Relaxed structures: P63/mmc AuSn(10-11) on Fm-3m HfN(100)

1 cell of AuSn(10-11) on 3 of HfN(100), with [1-210] along [001]; the film is strained by +4.2% and +0.6% in the plane and −2.8% along its normal. The learned potential PET-MAD placed the film on the substrate, for up to three pairs of terminations. DFT then relaxed up to 6 Å on each side of the interface, with the rest of the substrate held and the rest of the film rigid, and the same atoms of each slab alone.

The strained slab of P63/mmc AuSn(10-11) alone (8 Au and 8 Sn atoms), relaxed in r2SCAN+rVV10:
16
Lattice="3.192 3.192 0 -6.3839 3.192 0 0 0 24" pbc="T T F"
Au 1.274 1.99 7.081
Sn -0.548 3.767 7.604
Au -3.242 3.294 7.9
Sn -2.817 6.078 8.126
Au -1.615 1.623 9.414
Sn -3.439 3.411 10.783
Au -3.113 6.308 10.896
Sn 0.374 2.83 11.008
Au -1.445 4.615 12.404
Sn -0.045 0.027 13.798
Au 0.251 2.917 13.924
Sn -2.636 2.615 14.064
Au -4.426 4.412 15.5
Au -2.553 2.533 16.836
Sn 0.145 3.028 16.79
Sn -2.26 5.438 17.076

The interface (8 Au, 18 Hf, 18 N and 8 Sn atoms), relaxed in r2SCAN+rVV10:
52
Lattice="3.192 3.192 0 -6.3839 3.192 0 0 0 38.4" pbc="T T F"
N -6.377 3.192 7.044
N -3.185 3.192 7.044
N 0.007 3.192 7.044
Hf -1.591 1.596 7.245
Hf -4.783 4.788 7.245
Hf -1.591 4.788 7.245
N -1.592 1.595 9.383
Hf -6.382 3.191 9.405
Hf -3.19 3.191 9.405
Hf 0.002 3.191 9.405
N -4.784 4.787 9.383
N -1.592 4.787 9.383
N 0 0 11.657
Hf -1.596 1.596 11.657
Hf 1.596 1.596 11.657
N -3.192 3.192 11.657
N 0 3.192 11.657
Hf -1.596 4.788 11.657
N -1.597 1.597 13.858
N 1.591 1.602 13.857
Hf -3.196 3.195 13.943
N -1.597 4.788 13.858
Hf -0.005 3.197 13.953
Hf -3.188 6.381 13.953
Hf -1.61 1.611 16.14
Hf -4.784 4.784 16.14
Hf -1.604 4.798 16.148
N -0.008 0.009 16.274
N -3.195 3.197 16.303
N -0.005 3.197 16.253
N -1.598 1.599 18.379
N 1.589 1.604 18.378
Hf -0.006 3.197 18.443
N -1.601 4.795 18.352
Hf -0.009 0.011 18.468
Hf -3.206 3.207 18.595
Au -3.131 3.117 21.407
Sn -0.27 3.451 21.39
Sn -2.672 5.845 21.44
Au -1.337 1.323 22.904
Sn -3.133 3.13 24.25
Au -2.816 5.994 24.262
Sn 0.672 2.507 24.554
Au -1.183 4.38 25.868
Sn -3.006 6.2 27.195
Au 0.481 2.714 27.401
Sn -2.372 2.377 27.523
Au -4.181 4.184 28.814
Sn 0.266 2.917 30.161
Au -2.56 2.555 30.412
Sn -2.121 5.313 30.618
Au -0.712 0.703 31.371

The strained slab of P63/mmc AuSn(10-11) alone (8 Au and 8 Sn atoms), relaxed in r2SCAN+rVV10:
16
Lattice="3.192 3.192 0 -6.3839 3.192 0 0 0 24" pbc="T T F"
Sn -0.489 3.467 6.923
Au -3.49 3.114 7.2
Sn -2.983 5.801 7.2
Au -1.47 1.308 8.438
Sn -3.171 3.123 9.931
Au -2.945 5.999 10.05
Sn 0.538 2.507 10.156
Au -1.208 4.387 11.576
Sn -3.031 6.208 12.904
Au 0.456 2.721 13.11
Sn -2.397 2.385 13.231
Au -4.206 4.192 14.523
Sn 0.241 2.925 15.87
Au -2.585 2.563 16.121
Sn -2.146 5.321 16.327
Au -0.737 0.711 17.08
